Relaxed structures: Sc3AlO

In Sc3AlO, one Al atom in 8 was replaced by Zn, Ga or Ge. All runs used one cell of 40 atoms, in which the atoms and the lattice relaxed.

Sc3AlO (Pm-3m), relaxed in HSE06:
{"group": "Pm-3m", "cell": {"a": 4.366}, "sites": [["Al", "1a", 0, 0, 0], ["O", "1b", 0.5, 0.5, 0.5], ["Sc", "3c", 0, 0.5, 0.5]]}

Sc3AlO (Pm-3m), relaxed in HISS:
{"group": "Pm-3m", "cell": {"a": 4.362}, "sites": [["Al", "1a", 0, 0, 0], ["O", "1b", 0.5, 0.5, 0.5], ["Sc", "3c", 0, 0.5, 0.5]]}

Zn substituting for Al in Sc3AlO (Pm-3m), 1 in 8, relaxed in r2SCAN:
{"group": "Pm-3m", "cell": {"a": 8.736}, "sites": [["Al", "1b", 0.5, 0.5, 0.5], ["Al", "3c", 0, 0.5, 0.5], ["Al", "3d", 0, 0, 0.5], ["O", "8g", 0.2493, 0.2493, 0.2493], ["Sc", "12i", 0, 0.2499, 0.2499], ["Sc", "12j", 0.2496, 0.2496, 0.5], ["Zn", "1a", 0, 0, 0]]}

Zn substituting for Al in Sc3AlO (Pm-3m), 1 in 8, relaxed in PBEsol:
{"group": "Pm-3m", "cell": {"a": 8.668}, "sites": [["Al", "1b", 0.5, 0.5, 0.5], ["Al", "3c", 0, 0.5, 0.5], ["Al", "3d", 0, 0, 0.5], ["O", "8g", 0.2494, 0.2494, 0.2494], ["Sc", "12i", 0, 0.2497, 0.2497], ["Sc", "12j", 0.2496, 0.2496, 0.5], ["Zn", "1a", 0, 0, 0]]}

Zn substituting for Al in Sc3AlO (Pm-3m), 1 in 8, relaxed in HSE06:
{"group": "Pm-3m", "cell": {"a": 8.729}, "sites": [["Al", "1b", 0.5, 0.5, 0.5], ["Al", "3c", 0, 0.5, 0.5], ["Al", "3d", 0, 0, 0.5], ["O", "8g", 0.2492, 0.2492, 0.2492], ["Sc", "12i", 0, 0.2504, 0.2504], ["Sc", "12j", 0.2497, 0.2497, 0.5], ["Zn", "1a", 0, 0, 0]]}

Zn substituting for Al in Sc3AlO (Pm-3m), 1 in 8, relaxed in HISS:
{"group": "Pm-3m", "cell": {"a": 8.719}, "sites": [["Al", "1b", 0.5, 0.5, 0.5], ["Al", "3c", 0, 0.5, 0.5], ["Al", "3d", 0, 0, 0.5], ["O", "8g", 0.2491, 0.2491, 0.2491], ["Sc", "12i", 0, 0.2503, 0.2503], ["Sc", "12j", 0.2495, 0.2495, 0.5], ["Zn", "1a", 0, 0, 0]]}

Ga substituting for Al in Sc3AlO (Pm-3m), 1 in 8, relaxed in r2SCAN:
{"group": "Pm-3m", "cell": {"a": 8.734}, "sites": [["Al", "1b", 0.5, 0.5, 0.5], ["Al", "3c", 0, 0.5, 0.5], ["Al", "3d", 0, 0, 0.5], ["Ga", "1a", 0, 0, 0], ["O", "8g", 0.2496, 0.2496, 0.2496], ["Sc", "12i", 0, 0.2496, 0.2496], ["Sc", "12j", 0.2497, 0.2497, 0.5]]}

Ga substituting for Al in Sc3AlO (Pm-3m), 1 in 8, relaxed in PBEsol:
{"group": "Pm-3m", "cell": {"a": 8.665}, "sites": [["Al", "1b", 0.5, 0.5, 0.5], ["Al", "3c", 0, 0.5, 0.5], ["Al", "3d", 0, 0, 0.5], ["Ga", "1a", 0, 0, 0], ["O", "8g", 0.2497, 0.2497, 0.2497], ["Sc", "12i", 0, 0.2493, 0.2493], ["Sc", "12j", 0.2497, 0.2497, 0.5]]}

Ga substituting for Al in Sc3AlO (Pm-3m), 1 in 8, relaxed in HSE06:
{"group": "Pm-3m", "cell": {"a": 8.725}, "sites": [["Al", "1b", 0.5, 0.5, 0.5], ["Al", "3c", 0, 0.5, 0.5], ["Al", "3d", 0, 0, 0.5], ["Ga", "1a", 0, 0, 0], ["O", "8g", 0.2497, 0.2497, 0.2497], ["Sc", "12i", 0, 0.2497, 0.2497], ["Sc", "12j", 0.2497, 0.2497, 0.5]]}

Ga substituting for Al in Sc3AlO (Pm-3m), 1 in 8, relaxed in HISS:
{"group": "Pm-3m", "cell": {"a": 8.716}, "sites": [["Al", "1b", 0.5, 0.5, 0.5], ["Al", "3c", 0, 0.5, 0.5], ["Al", "3d", 0, 0, 0.5], ["Ga", "1a", 0, 0, 0], ["O", "8g", 0.2496, 0.2496, 0.2496], ["Sc", "12i", 0, 0.2498, 0.2498], ["Sc", "12j", 0.2496, 0.2496, 0.5]]}

Ge substituting for Al in Sc3AlO (Pm-3m), 1 in 8, relaxed in r2SCAN:
{"group": "Pm-3m", "cell": {"a": 8.728}, "sites": [["Al", "1b", 0.5, 0.5, 0.5], ["Al", "3c", 0, 0.5, 0.5], ["Al", "3d", 0, 0, 0.5], ["Ge", "1a", 0, 0, 0], ["O", "8g", 0.2499, 0.2499, 0.2499], ["Sc", "12i", 0, 0.2491, 0.2491], ["Sc", "12j", 0.2494, 0.2494, 0.5]]}

Ge substituting for Al in Sc3AlO (Pm-3m), 1 in 8, relaxed in PBEsol:
{"group": "Pm-3m", "cell": {"a": 8.659}, "sites": [["Al", "1b", 0.5, 0.5, 0.5], ["Al", "3c", 0, 0.5, 0.5], ["Al", "3d", 0, 0, 0.5], ["Ge", "1a", 0, 0, 0], ["O", "8g", 0.25, 0.25, 0.25], ["Sc", "12i", 0, 0.2486, 0.2486], ["Sc", "12j", 0.2494, 0.2494, 0.5]]}

Ge substituting for Al in Sc3AlO (Pm-3m), 1 in 8, relaxed in HSE06:
{"group": "Pm-3m", "cell": {"a": 8.718}, "sites": [["Al", "1b", 0.5, 0.5, 0.5], ["Al", "3c", 0, 0.5, 0.5], ["Al", "3d", 0, 0, 0.5], ["Ge", "1a", 0, 0, 0], ["O", "8g", 0.2502, 0.2502, 0.2502], ["Sc", "12i", 0, 0.2489, 0.2489], ["Sc", "12j", 0.2493, 0.2493, 0.5]]}

Ge substituting for Al in Sc3AlO (Pm-3m), 1 in 8, relaxed in HISS:
{"group": "Pm-3m", "cell": {"a": 8.709}, "sites": [["Al", "1b", 0.5, 0.5, 0.5], ["Al", "3c", 0, 0.5, 0.5], ["Al", "3d", 0, 0, 0.5], ["Ge", "1a", 0, 0, 0], ["O", "8g", 0.2503, 0.2503, 0.2503], ["Sc", "12i", 0, 0.2489, 0.2489], ["Sc", "12j", 0.2493, 0.2493, 0.5]]}
